Relaxed structures from a DFT study of Br on Te's site in free-standing monolayer 2H-MoTe2

They can include metastable forms and reference structures, such as a clean host or a free molecule. Learned potentials proposed many of the starting structures, and made any amorphous part.

A slab (BrMo36Te71, charge -1, net moment 2 μB), relaxed in r2SCAN+rVV10:
108
Lattice="21.2375 0 0 -10.6187 18.3922 0 0 0 20" pbc="T T F"
Te 3.584 2.011 8.161
Te 7.09 2.037 8.215
Te 10.615 2.04 8.213
Te 14.142 2.042 8.218
Te -0.032 2.062 8.226
Te 17.648 2.052 8.18
Te -1.802 5.146 8.181
Te 1.736 5.071 8.247
Te 5.297 5.092 8.219
Te 8.842 5.108 8.212
Te 12.377 5.113 8.214
Te 15.911 5.119 8.219
Te -3.547 8.188 8.218
Te -0.008 8.189 8.199
Te 3.529 8.161 8.208
Te 7.07 8.169 8.217
Te 10.61 8.179 8.216
Te 14.149 8.182 8.214
Te -5.308 11.244 8.213
Te -1.769 11.246 8.208
Te 1.771 11.237 8.214
Te 5.309 11.239 8.213
Te 8.848 11.25 8.217
Te 12.386 11.245 8.211
Te -7.068 14.299 8.214
Te -3.527 14.299 8.206
Te 0.005 14.302 8.21
Te 3.542 14.305 8.214
Te 7.085 14.32 8.207
Te 10.627 14.324 8.218
Te -8.798 17.348 8.158
Te -5.283 17.355 8.215
Te -1.759 17.362 8.206
Te 1.764 17.366 8.208
Te 5.291 17.369 8.198
Te 8.864 17.418 8.247
Mo 17.629 0.037 10
Mo 1.889 2.968 9.983
Mo 5.305 3.03 10.009
Mo 8.851 3.067 10.007
Mo 12.373 3.068 10.007
Mo 15.908 3.068 10.009
Mo 19.328 3.144 9.981
Mo 3.536 6.128 10.005
Mo 7.073 6.119 10.007
Mo 10.607 6.133 10.008
Mo 14.14 6.141 10.008
Mo 17.685 6.146 10.008
Mo -0.065 6.169 10.001
Mo -1.764 9.215 10.005
Mo 1.763 9.191 10.004
Mo 5.297 9.192 10.005
Mo 8.84 9.201 10.007
Mo 12.381 9.205 10.007
Mo 15.918 9.208 10.007
Mo -3.533 12.266 10.006
Mo -0.001 12.263 10.005
Mo 3.54 12.261 10.004
Mo 7.076 12.274 10.004
Mo 10.626 12.273 10.006
Mo 14.158 12.258 10.006
Mo -8.821 15.35 10.007
Mo -5.29 15.311 10.004
Mo -1.764 15.323 10.005
Mo 1.768 15.327 10.005
Mo 5.311 15.335 10.003
Mo 8.849 15.331 10.004
Mo -10.472 18.336 9.982
Mo -7.063 18.382 9.998
Mo -3.516 18.383 10.005
Mo -0.001 18.384 10.006
Mo 3.526 18.377 10.005
Br -0.037 2.065 11.6
Te 1.74 5.064 11.741
Te 8.872 17.42 11.739
Te 3.575 1.999 11.841
Te 7.09 2.035 11.798
Te 10.615 2.039 11.801
Te 14.141 2.04 11.795
Te 17.658 2.052 11.817
Te -1.796 5.138 11.816
Te 5.295 5.092 11.793
Te 8.841 5.108 11.803
Te 12.377 5.112 11.801
Te 15.912 5.118 11.796
Te -3.546 8.19 11.795
Te -0.007 8.185 11.807
Te 3.528 8.163 11.8
Te 7.068 8.17 11.795
Te 10.609 8.18 11.799
Te 14.15 8.182 11.801
Te -5.307 11.245 11.8
Te -1.767 11.246 11.803
Te 1.771 11.236 11.795
Te 5.309 11.24 11.796
Te 12.385 11.247 11.803
Te 8.847 11.251 11.794
Te -7.067 14.3 11.797
Te -3.528 14.301 11.804
Te 0.005 14.302 11.799
Te 3.543 14.305 11.794
Te 7.084 14.32 11.8
Te 10.626 14.327 11.792
Te -8.792 17.361 11.842
Te -5.289 17.359 11.79
Te -1.76 17.361 11.804
Te 1.765 17.365 11.803
Te 5.296 17.37 11.808

A slab (BrMo36Te71, charge -1, net moment 2 μB), relaxed in HSE06:
108
Lattice="21.0747 0 0 -10.5374 18.2512 0 0 0 20" pbc="T T F"
Te -0.028 2.045 8.234
Te 3.567 1.988 8.157
Te 7.04 2.02 8.217
Te 10.534 2.022 8.213
Te 14.03 2.024 8.22
Te 17.504 2.03 8.185
Te -1.788 5.12 8.184
Te 5.257 5.051 8.225
Te 8.776 5.068 8.212
Te 12.283 5.072 8.216
Te 15.789 5.08 8.221
Te -3.518 8.131 8.221
Te -0.006 8.135 8.197
Te 3.503 8.1 8.21
Te 7.017 8.106 8.22
Te 10.53 8.116 8.217
Te 14.042 8.12 8.216
Te -5.266 11.159 8.214
Te -1.754 11.162 8.211
Te 1.758 11.152 8.217
Te 5.27 11.153 8.215
Te 8.782 11.164 8.22
Te 12.293 11.158 8.212
Te -7.01 14.185 8.216
Te -3.497 14.188 8.208
Te 0.006 14.192 8.212
Te 3.515 14.194 8.217
Te 7.03 14.209 8.209
Te 10.549 14.215 8.225
Te -8.719 17.21 8.157
Te -5.237 17.219 8.221
Te -1.743 17.227 8.208
Te 1.75 17.231 8.211
Te 5.245 17.23 8.197
Te 1.721 5.031 8.261
Te 8.798 17.287 8.26
Mo 17.477 0.025 10
Mo 1.898 2.929 9.986
Mo 5.268 3 10.005
Mo 8.787 3.043 10.002
Mo 12.275 3.042 10.002
Mo 15.776 3.046 10.004
Mo 19.171 3.128 9.984
Mo -0.065 6.145 10.001
Mo 3.513 6.087 10.001
Mo 7.023 6.07 10.002
Mo 10.526 6.086 10.002
Mo 14.032 6.094 10.002
Mo 17.544 6.107 10.004
Mo -5.278 9.142 10.002
Mo -1.748 9.149 10.002
Mo 1.753 9.121 10.001
Mo 5.257 9.122 10
Mo 8.774 9.13 10.001
Mo 12.286 9.134 10.002
Mo -7.023 12.162 10.002
Mo -3.505 12.172 10.002
Mo 0 12.17 10.001
Mo 3.515 12.166 10
Mo 7.022 12.179 10
Mo 10.548 12.176 10.002
Mo -8.744 15.23 10.005
Mo -5.245 15.188 10.001
Mo -1.748 15.205 10.001
Mo 1.754 15.208 10.001
Mo 5.271 15.214 10
Mo 8.779 15.208 10.001
Mo -10.369 18.185 9.986
Mo -7.003 18.239 9.997
Mo -3.483 18.242 10.001
Mo -0.001 18.243 10.001
Mo 3.497 18.233 10.002
Br -0.036 2.046 11.565
Te 1.727 5.027 11.729
Te 8.805 17.283 11.73
Te 3.564 1.975 11.843
Te 7.041 2.018 11.787
Te 10.534 2.022 11.79
Te 14.028 2.023 11.784
Te 17.508 2.03 11.813
Te -1.786 5.116 11.813
Te 5.256 5.051 11.779
Te 8.776 5.068 11.791
Te 12.282 5.072 11.787
Te 15.789 5.08 11.784
Te -3.519 8.133 11.784
Te -0.005 8.134 11.805
Te 3.504 8.102 11.791
Te 7.016 8.107 11.782
Te 10.529 8.116 11.786
Te 14.042 8.12 11.788
Te -5.265 11.16 11.79
Te -1.753 11.163 11.792
Te 1.759 11.152 11.784
Te 5.27 11.153 11.785
Te 8.781 11.164 11.782
Te 12.292 11.158 11.791
Te -7.008 14.185 11.788
Te -3.497 14.189 11.794
Te 0.006 14.192 11.789
Te 3.516 14.194 11.784
Te 7.029 14.208 11.791
Te 10.548 14.216 11.779
Te -8.711 17.22 11.842
Te -5.241 17.221 11.778
Te -1.744 17.227 11.794
Te 1.75 17.23 11.792
Te 5.247 17.23 11.805

A slab (BrMo36Te71, charge -1), relaxed in HSE06:
108
Lattice="21.0747 0 0 -10.5374 18.2512 0 0 0 20" pbc="T T F"
Te 3.576 1.997 8.165
Te 7.044 2.022 8.215
Te 10.531 2.022 8.214
Te 14.018 2.018 8.226
Te 17.479 2.023 8.152
Te -0.008 2.055 8.221
Te 1.75 5.047 8.243
Te -1.768 5.071 8.232
Te 5.272 5.058 8.22
Te 8.783 5.072 8.215
Te 12.282 5.072 8.213
Te 15.789 5.069 8.221
Te -3.513 8.115 8.212
Te -0.001 8.134 8.187
Te 3.51 8.108 8.216
Te 7.023 8.114 8.218
Te 10.534 8.12 8.216
Te 14.046 8.116 8.222
Te -5.266 11.152 8.213
Te -1.756 11.152 8.217
Te 1.758 11.152 8.214
Te 5.271 11.16 8.213
Te 8.784 11.172 8.224
Te 12.293 11.162 8.21
Te -7.014 14.189 8.221
Te -3.502 14.185 8.207
Te 0 14.187 8.211
Te 3.509 14.194 8.221
Te 7.027 14.217 8.205
Te 10.544 14.226 8.222
Te -8.716 17.219 8.157
Te -5.235 17.221 8.217
Te -1.747 17.224 8.211
Te 1.736 17.226 8.205
Te 5.224 17.226 8.192
Te 8.787 17.312 8.276
Mo 17.431 0.049 9.999
Mo 1.9 2.959 9.984
Mo 5.282 3.011 10.004
Mo 8.787 3.043 10.002
Mo 12.267 3.047 10.003
Mo 15.78 3.029 10.005
Mo 19.132 3 9.982
Mo 3.53 6.086 10.001
Mo 7.029 6.079 10.002
Mo 10.534 6.091 10.003
Mo 14.03 6.083 10.002
Mo 17.538 6.102 10.001
Mo -0.01 6.156 9.997
Mo -5.264 9.133 10.001
Mo -1.749 9.126 10
Mo 1.747 9.126 10
Mo 5.267 9.133 10
Mo 8.779 9.133 10.002
Mo 12.287 9.139 10.002
Mo -3.512 12.169 10.001
Mo 0.003 12.166 10.001
Mo 3.512 12.162 10
Mo 7.018 12.191 10
Mo 10.554 12.187 10.001
Mo 14.051 12.158 10.001
Mo -8.752 15.24 10.004
Mo -5.246 15.193 10.001
Mo -1.753 15.198 10.001
Mo 1.742 15.208 10.001
Mo 5.269 15.215 10
Mo 8.773 15.211 9.999
Mo -10.355 18.216 9.983
Mo -6.993 18.243 9.996
Mo -3.486 18.244 10.001
Mo -0.005 18.241 10.002
Mo 3.474 18.222 10.002
Br -0.011 2.071 11.56
Te 1.755 5.043 11.744
Te 8.795 17.31 11.707
Te 3.57 1.985 11.832
Te 7.045 2.02 11.79
Te 10.53 2.021 11.791
Te 14.017 2.017 11.78
Te 17.483 2.016 11.848
Te -1.772 5.065 11.757
Te 5.271 5.058 11.783
Te 8.782 5.072 11.789
Te 12.283 5.073 11.793
Te 15.791 5.07 11.783
Te -3.513 8.116 11.789
Te -0.001 8.131 11.812
Te 3.51 8.11 11.784
Te 7.022 8.114 11.784
Te 10.533 8.121 11.788
Te 14.047 8.116 11.782
Te -5.266 11.152 11.79
Te -1.756 11.152 11.784
Te 1.758 11.151 11.787
Te 5.272 11.16 11.787
Te 8.783 11.173 11.778
Te 12.293 11.163 11.793
Te -7.013 14.189 11.783
Te -3.502 14.186 11.794
Te 0 14.186 11.791
Te 3.51 14.193 11.78
Te 7.027 14.217 11.793
Te 10.543 14.227 11.78
Te -8.708 17.229 11.84
Te -5.239 17.223 11.782
Te -1.749 17.223 11.792
Te 1.736 17.224 11.798
Te 5.227 17.226 11.809

A slab (BrMo36Te71, charge -2, net moment 1 μB), relaxed in r2SCAN+rVV10:
108
Lattice="21.2375 0 0 -10.6187 18.3922 0 0 0 20" pbc="T T F"
Te 3.609 2.024 8.134
Te 17.633 2.028 8.142
Te 7.095 2.039 8.227
Te 10.619 2.038 8.212
Te 14.141 2.039 8.224
Te -0.001 2.087 8.203
Te -1.769 5.088 8.246
Te 5.312 5.1 8.22
Te 8.851 5.11 8.217
Te 12.385 5.11 8.219
Te 15.921 5.1 8.223
Te -3.535 8.171 8.219
Te -0.001 8.2 8.177
Te 3.534 8.17 8.214
Te 7.076 8.173 8.22
Te 10.618 8.179 8.223
Te 14.16 8.174 8.219
Te -5.311 11.241 8.219
Te -1.772 11.239 8.219
Te 1.771 11.237 8.222
Te 5.31 11.24 8.218
Te 8.851 11.247 8.22
Te 12.386 11.248 8.221
Te -7.082 14.313 8.218
Te -3.535 14.3 8.211
Te 0 14.301 8.216
Te 3.536 14.301 8.21
Te 7.081 14.312 8.219
Te 10.618 14.323 8.214
Te -8.841 17.397 8.227
Te -5.288 17.359 8.211
Te -1.761 17.362 8.212
Te 1.761 17.362 8.213
Te 5.29 17.362 8.213
Te 8.841 17.394 8.221
Te 1.761 5.082 8.256
Mo -0.007 0.02 9.985
Mo 3.595 0.049 9.998
Mo 17.652 0.047 9.998
Mo 1.938 2.951 9.981
Mo 5.295 3.035 10.009
Mo 15.936 3.034 10.009
Mo 19.309 2.97 9.983
Mo 8.867 3.066 10.008
Mo 12.372 3.065 10.009
Mo 3.559 6.137 10.006
Mo 7.083 6.127 10.009
Mo 10.617 6.131 10.01
Mo 14.152 6.13 10.009
Mo 17.678 6.134 10.007
Mo -0.012 6.224 10.002
Mo -5.309 9.196 10.008
Mo -1.751 9.193 10.007
Mo 1.752 9.188 10.006
Mo 5.306 9.195 10.007
Mo 8.843 9.201 10.009
Mo 12.393 9.2 10.01
Mo -7.08 12.268 10.008
Mo -3.54 12.267 10.007
Mo -0.001 12.262 10.007
Mo 3.541 12.268 10.007
Mo 7.08 12.266 10.008
Mo 10.618 12.282 10.009
Mo -8.853 15.333 10.009
Mo -5.298 15.32 10.005
Mo -1.77 15.32 10.006
Mo 1.772 15.319 10.006
Mo 5.298 15.32 10.005
Mo 8.852 15.335 10.009
Mo -3.522 18.375 10.006
Mo 0 18.389 10.008
Mo 3.523 18.379 10.006
Br -0.001 2.098 11.59
Te -1.772 5.078 11.747
Te 1.764 5.071 11.734
Te 7.094 2.037 11.787
Te 10.619 2.037 11.804
Te 14.142 2.036 11.792
Te 5.309 5.098 11.794
Te 8.85 5.109 11.801
Te 12.386 5.109 11.8
Te 15.924 5.098 11.793
Te -3.535 8.172 11.795
Te -0.001 8.195 11.834
Te 3.534 8.17 11.798
Te 7.074 8.173 11.797
Te 10.618 8.18 11.797
Te 14.161 8.174 11.799
Te -5.31 11.241 11.797
Te -1.772 11.239 11.795
Te 1.771 11.237 11.792
Te 5.309 11.24 11.797
Te 8.85 11.248 11.798
Te 12.387 11.249 11.797
Te -7.079 14.315 11.796
Te -3.536 14.302 11.801
Te 0 14.301 11.797
Te 3.537 14.302 11.802
Te 7.078 14.314 11.795
Te 10.618 14.325 11.804
Te -8.842 17.408 11.769
Te -5.296 17.363 11.795
Te -1.763 17.361 11.802
Te 1.763 17.362 11.801
Te 5.298 17.365 11.793
Te 8.842 17.404 11.776
Te 3.597 2.011 11.866
Te 17.645 2.015 11.86

A slab (BrMo36Te71, charge -2, net moment 3 μB), relaxed in r2SCAN+rVV10:
108
Lattice="21.2375 0 0 -10.6187 18.3922 0 0 0 20" pbc="T T F"
Te 3.757 1.742 8.001
Te 1.645 5.498 7.99
Te 7.206 1.938 8.154
Te 8.808 5.076 8.236
Te 7.03 8.154 8.235
Te -0.044 8.39 8.188
Te 3.521 8.368 8.151
Te -5.207 17.249 8.235
Te 10.659 2.024 8.273
Te 14.197 2.04 8.312
Te 17.743 2.016 8.303
Te 5.117 4.995 8.254
Te 12.39 5.097 8.273
Te 15.948 5.087 8.311
Te -3.529 8.166 8.31
Te 10.602 8.157 8.269
Te 14.163 8.156 8.304
Te -5.311 11.233 8.31
Te 8.84 11.233 8.278
Te 12.382 11.229 8.297
Te -1.786 11.298 8.302
Te 1.767 11.347 8.272
Te 5.316 11.297 8.27
Te -7.08 14.296 8.322
Te -3.512 14.28 8.296
Te 0.024 14.333 8.292
Te 3.558 14.349 8.291
Te 7.091 14.331 8.297
Te 10.604 14.298 8.314
Te -1.708 17.326 8.28
Te -8.921 17.362 8.33
Te 1.809 17.376 8.29
Te 5.342 17.382 8.329
Te -1.742 5.005 8.392
Te 8.881 17.412 8.352
Te 0.406 2.271 8.721
Mo 2.841 3.699 9.632
Mo 3.414 6.405 9.945
Mo 5.451 2.813 9.956
Mo 8.849 3.025 10.036
Mo 7.002 6.086 9.994
Mo 10.585 6.099 10.044
Mo -0.048 6.424 9.992
Mo 5.284 9.234 10.035
Mo 8.807 9.167 10.044
Mo 1.768 9.302 10.037
Mo -6.983 18.208 10.008
Mo -3.477 18.36 10.046
Mo 17.705 0.008 10.148
Mo 15.96 3.044 10.119
Mo 12.397 3.067 10.075
Mo 14.148 6.102 10.088
Mo 17.679 6.133 10.106
Mo -5.304 9.191 10.096
Mo 12.369 9.175 10.076
Mo -1.771 9.263 10.089
Mo 10.602 12.236 10.089
Mo 14.152 12.238 10.098
Mo -3.545 12.273 10.108
Mo 0.001 12.314 10.092
Mo 3.547 12.313 10.076
Mo 7.084 12.274 10.075
Mo -5.256 15.291 10.097
Mo -1.744 15.308 10.095
Mo 1.788 15.348 10.096
Mo 5.319 15.328 10.104
Mo 8.833 15.323 10.117
Mo 12.371 15.296 10.108
Mo 0.035 18.378 10.078
Mo 3.551 18.389 10.105
Mo 19.391 2.898 10.2
Mo 10.581 18.373 10.196
Te 3.474 1.985 11.643
Te 5.134 5.015 11.635
Te 1.686 5.136 11.624
Te -1.69 5.111 11.809
Te 8.762 5.088 11.804
Te 7.016 8.108 11.805
Te 10.573 8.14 11.839
Te 7.116 1.995 11.874
Te 10.615 2.047 11.852
Te 14.148 2.051 11.885
Te 12.351 5.106 11.864
Te 15.931 5.106 11.896
Te -3.524 8.182 11.885
Te 14.145 8.157 11.869
Te 0.014 8.296 11.899
Te 3.517 8.256 11.864
Te -5.317 11.227 11.894
Te 5.311 11.247 11.854
Te 8.827 11.194 11.86
Te 12.372 11.211 11.878
Te -1.767 11.279 11.895
Te 1.78 11.295 11.869
Te -7.067 14.288 11.882
Te -3.514 14.299 11.909
Te 0.023 14.328 11.9
Te 3.548 14.321 11.895
Te 7.076 14.285 11.898
Te 10.61 14.275 11.895
Te -5.249 17.343 11.875
Te -8.803 17.352 11.876
Te -1.739 17.361 11.87
Te 1.781 17.38 11.897
Te 5.306 17.36 11.911
Br -0.141 1.931 12.01
Te 17.629 2.006 12.008
Te 8.824 17.323 11.957

A slab (BrMo36Te71, charge -2, net moment 1 μB), relaxed in r2SCAN+rVV10:
108
Lattice="21.2375 0 0 -10.6187 18.3922 0 0 0 20" pbc="T T F"
Te -0.006 2.047 8.008
Te 7.087 2.041 8.267
Te 10.621 2.038 8.277
Te 14.153 2.035 8.27
Te 3.518 2.103 8.333
Te 17.713 2.084 8.316
Te 1.809 5.043 8.347
Te 5.332 5.122 8.259
Te 8.853 5.105 8.295
Te 12.391 5.105 8.295
Te 15.913 5.114 8.266
Te -0.001 8.139 8.268
Te -3.539 8.188 8.265
Te 3.54 8.183 8.268
Te 7.075 8.183 8.293
Te 10.621 8.176 8.281
Te 14.166 8.184 8.292
Te -5.304 11.248 8.275
Te -1.767 11.229 8.29
Te 1.766 11.227 8.289
Te 5.303 11.244 8.274
Te 8.841 11.242 8.295
Te 12.396 11.244 8.295
Te -7.072 14.307 8.267
Te -3.545 14.313 8.288
Te -0.001 14.303 8.273
Te 3.544 14.309 8.289
Te 7.07 14.3 8.262
Te 10.621 14.287 8.267
Te -8.914 17.375 8.334
Te -5.335 17.387 8.268
Te -1.779 17.373 8.289
Te 1.777 17.369 8.286
Te 5.334 17.38 8.269
Te 8.921 17.369 8.342
Te -1.806 5.036 8.352
Mo 3.536 0.009 10.064
Mo 7.057 0.005 10.073
Mo 10.62 0.002 10.074
Mo 17.7 0.009 10.063
Mo 0.008 0.289 10.053
Mo -1.572 2.88 10.054
Mo 1.543 2.904 10.054
Mo 8.853 3.04 10.076
Mo 12.389 3.041 10.076
Mo 5.39 3.121 10.076
Mo 15.862 3.101 10.076
Mo 0.004 6.122 10.067
Mo 7.077 6.135 10.078
Mo 10.622 6.138 10.078
Mo 14.165 6.137 10.078
Mo 3.627 6.173 10.075
Mo 17.623 6.183 10.075
Mo -5.291 9.219 10.076
Mo -1.761 9.172 10.074
Mo 1.758 9.171 10.074
Mo 5.291 9.216 10.076
Mo 8.854 9.193 10.078
Mo 12.387 9.194 10.078
Mo -7.053 12.277 10.076
Mo -3.543 12.261 10.074
Mo 0 12.268 10.073
Mo 3.542 12.256 10.074
Mo 7.051 12.272 10.076
Mo 10.617 12.264 10.078
Mo 8.842 15.234 10.075
Mo 12.389 15.246 10.076
Mo -5.322 15.346 10.073
Mo -1.763 15.322 10.072
Mo 1.761 15.322 10.072
Mo 5.325 15.339 10.072
Mo 3.558 18.39 10.072
Te 3.517 2.086 11.816
Te 17.713 2.067 11.832
Te -1.796 5.038 11.793
Te 1.798 5.046 11.801
Te -8.902 17.385 11.813
Te 8.909 17.38 11.805
Te 7.085 2.036 11.883
Te 10.621 2.036 11.873
Te 14.154 2.031 11.88
Te 5.333 5.122 11.895
Te 8.853 5.103 11.86
Te 12.392 5.103 11.86
Te 15.913 5.115 11.888
Te -0.001 8.133 11.875
Te -3.536 8.188 11.886
Te 3.536 8.183 11.883
Te 7.074 8.183 11.863
Te 10.621 8.176 11.875
Te 14.168 8.184 11.864
Te -5.302 11.249 11.877
Te -1.765 11.229 11.857
Te 1.765 11.227 11.858
Te 5.301 11.245 11.877
Te 8.839 11.243 11.861
Te 12.398 11.245 11.86
Te -7.069 14.311 11.884
Te -3.545 14.315 11.858
Te -0.001 14.304 11.871
Te 3.544 14.312 11.856
Te 7.067 14.304 11.888
Te 10.62 14.288 11.887
Te -5.342 17.391 11.871
Te -1.78 17.372 11.856
Te 1.778 17.368 11.859
Te 5.341 17.384 11.869
Br -0.005 2.051 11.992

A slab (BrMo36Te71, charge -2, net moment 1 μB), relaxed in HSE06:
108
Lattice="21.0747 0 0 -10.5374 18.2512 0 0 0 20" pbc="T T F"
Te -0.002 2.026 8.059
Te 7.047 2.016 8.278
Te 10.541 2.023 8.299
Te 14.034 2.01 8.283
Te 3.505 2.069 8.344
Te 17.571 2.051 8.333
Te 5.288 5.077 8.298
Te 8.783 5.067 8.312
Te 12.297 5.066 8.31
Te 15.793 5.07 8.303
Te -3.514 8.148 8.269
Te -0.002 8.082 8.291
Te 3.51 8.146 8.27
Te 7.017 8.122 8.308
Te 10.538 8.115 8.31
Te 14.058 8.121 8.309
Te -1.753 11.147 8.307
Te 1.747 11.145 8.306
Te -5.265 11.164 8.297
Te 5.256 11.157 8.294
Te 8.768 11.157 8.311
Te 12.3 11.159 8.311
Te -6.999 14.188 8.274
Te -3.51 14.199 8.305
Te -0.001 14.193 8.292
Te 3.508 14.196 8.308
Te 6.988 14.171 8.261
Te 10.541 14.182 8.308
Te -8.821 17.232 8.347
Te -5.277 17.245 8.29
Te -1.757 17.235 8.305
Te 1.76 17.232 8.302
Te 5.286 17.236 8.293
Te -1.8 5.009 8.372
Te 1.802 5.016 8.366
Te 8.848 17.216 8.368
Mo 3.525 -0.001 10.077
Mo 7.02 0.001 10.085
Mo 10.542 -0.002 10.086
Mo 0.027 0.251 10.07
Mo -1.581 2.87 10.071
Mo 1.564 2.888 10.07
Mo 8.786 3.02 10.088
Mo 12.294 3.022 10.088
Mo 15.731 3.04 10.089
Mo 5.36 3.054 10.088
Mo 0.002 6.08 10.08
Mo 7.031 6.097 10.09
Mo 10.541 6.082 10.09
Mo 14.047 6.093 10.09
Mo 3.583 6.181 10.088
Mo 17.498 6.183 10.088
Mo -1.751 9.112 10.086
Mo 1.746 9.111 10.086
Mo 5.248 9.149 10.089
Mo 8.773 9.13 10.09
Mo 12.301 9.13 10.09
Mo -5.252 9.151 10.089
Mo -7.003 12.184 10.089
Mo -3.512 12.168 10.087
Mo -0.001 12.175 10.085
Mo 3.507 12.162 10.087
Mo 6.99 12.174 10.089
Mo 10.533 12.156 10.091
Mo -8.729 15.131 10.089
Mo 8.709 15.094 10.088
Mo -5.27 15.217 10.085
Mo -1.748 15.204 10.085
Mo 1.744 15.205 10.085
Mo 5.276 15.207 10.086
Mo 3.52 18.241 10.086
Mo 7.019 18.248 10.078
Te 17.57 2.036 11.839
Te 3.504 2.054 11.826
Te -1.79 5.012 11.799
Te 1.792 5.02 11.804
Te -8.809 17.241 11.826
Te 8.838 17.225 11.804
Br -0.003 2.031 11.941
Te 7.047 2.013 11.896
Te 10.54 2.021 11.876
Te 14.033 2.006 11.892
Te 5.288 5.077 11.88
Te 8.783 5.065 11.867
Te 12.297 5.064 11.869
Te 15.793 5.071 11.877
Te -3.51 8.149 11.907
Te -0.002 8.077 11.877
Te 3.507 8.146 11.906
Te 7.015 8.123 11.871
Te 10.538 8.115 11.871
Te 14.06 8.121 11.871
Te -1.751 11.147 11.865
Te 1.746 11.145 11.866
Te -5.263 11.165 11.88
Te 5.254 11.158 11.882
Te 8.766 11.158 11.869
Te 12.301 11.16 11.869
Te -6.996 14.19 11.902
Te -3.51 14.202 11.866
Te -0.001 14.193 11.878
Te 3.508 14.198 11.863
Te 6.985 14.174 11.915
Te 10.54 14.182 11.872
Te -5.283 17.249 11.874
Te -1.758 17.235 11.865
Te 1.761 17.231 11.869
Te 5.291 17.239 11.873

A slab (BrMo36Te71, charge +1), relaxed in HSE06:
108
Lattice="21.0747 0 0 -10.5374 18.2512 0 0 0 20" pbc="T T F"
Te 0 2.028 8.188
Te 3.507 2.044 8.223
Te 7.024 2.034 8.229
Te 10.537 2.032 8.233
Te 14.051 2.034 8.23
Te 17.568 2.044 8.223
Te -1.767 5.059 8.224
Te 1.767 5.059 8.224
Te 5.273 5.073 8.232
Te 8.783 5.074 8.23
Te 12.292 5.074 8.23
Te 15.801 5.073 8.232
Te -3.517 8.11 8.228
Te 0 8.103 8.231
Te 3.516 8.11 8.229
Te 7.028 8.113 8.231
Te 10.537 8.113 8.233
Te 14.047 8.113 8.231
Te -5.272 11.154 8.233
Te -1.758 11.151 8.231
Te 1.758 11.151 8.23
Te 5.271 11.153 8.233
Te 8.783 11.152 8.232
Te 12.292 11.152 8.231
Te -7.03 14.195 8.23
Te -3.517 14.197 8.23
Te 0 14.197 8.232
Te 3.516 14.197 8.231
Te 7.029 14.195 8.23
Te 10.537 14.192 8.234
Te -8.796 17.235 8.224
Te -5.277 17.243 8.233
Te -1.759 17.241 8.23
Te 1.759 17.241 8.23
Te 5.277 17.243 8.233
Te 8.796 17.235 8.224
Mo 0 0.017 10.006
Mo 3.485 0.017 10.009
Mo 7.019 0.009 10.017
Mo 10.537 0.002 10.018
Mo 14.055 0.009 10.017
Mo 17.589 0.017 10.009
Mo -1.742 3.034 10.006
Mo 1.742 3.035 10.006
Mo 5.262 3.044 10.021
Mo 8.777 3.047 10.019
Mo 12.297 3.048 10.019
Mo 15.813 3.044 10.021
Mo -3.511 6.08 10.02
Mo 0 6.054 10.008
Mo 3.51 6.08 10.021
Mo 7.027 6.086 10.021
Mo 10.537 6.085 10.021
Mo 14.047 6.085 10.021
Mo -1.76 9.117 10.017
Mo 1.759 9.118 10.017
Mo 5.27 9.122 10.02
Mo 8.781 9.127 10.022
Mo 12.293 9.127 10.022
Mo 15.805 9.122 10.019
Mo -3.514 12.168 10.018
Mo 0 12.164 10.017
Mo 3.514 12.168 10.019
Mo 7.03 12.169 10.02
Mo 10.537 12.166 10.022
Mo 14.044 12.169 10.02
Mo -8.784 15.216 10.022
Mo -5.278 15.211 10.018
Mo -1.761 15.213 10.017
Mo 1.76 15.213 10.017
Mo 5.278 15.211 10.018
Mo 8.784 15.215 10.022
Br 0 2.029 11.618
Te 3.504 2.034 11.802
Te 7.024 2.031 11.808
Te 10.537 2.031 11.805
Te 14.05 2.031 11.808
Te 17.571 2.034 11.802
Te -1.757 5.062 11.8
Te 1.756 5.061 11.801
Te 5.272 5.073 11.809
Te 8.782 5.072 11.811
Te 12.292 5.072 11.811
Te 15.802 5.073 11.809
Te -3.514 8.112 11.808
Te 0 8.095 11.797
Te 3.514 8.112 11.808
Te 7.026 8.113 11.811
Te 10.537 8.113 11.81
Te 14.048 8.113 11.81
Te -1.756 11.15 11.804
Te 1.756 11.15 11.805
Te -5.27 11.154 11.806
Te 5.27 11.154 11.806
Te 8.781 11.153 11.812
Te 12.293 11.153 11.812
Te -7.027 14.195 11.809
Te -3.516 14.199 11.805
Te 0 14.197 11.803
Te 3.516 14.199 11.805
Te 7.026 14.195 11.81
Te 10.537 14.192 11.81
Te -8.789 17.243 11.802
Te -5.284 17.247 11.797
Te -1.76 17.241 11.805
Te 1.76 17.241 11.805
Te 5.284 17.247 11.797
Te 8.789 17.243 11.802
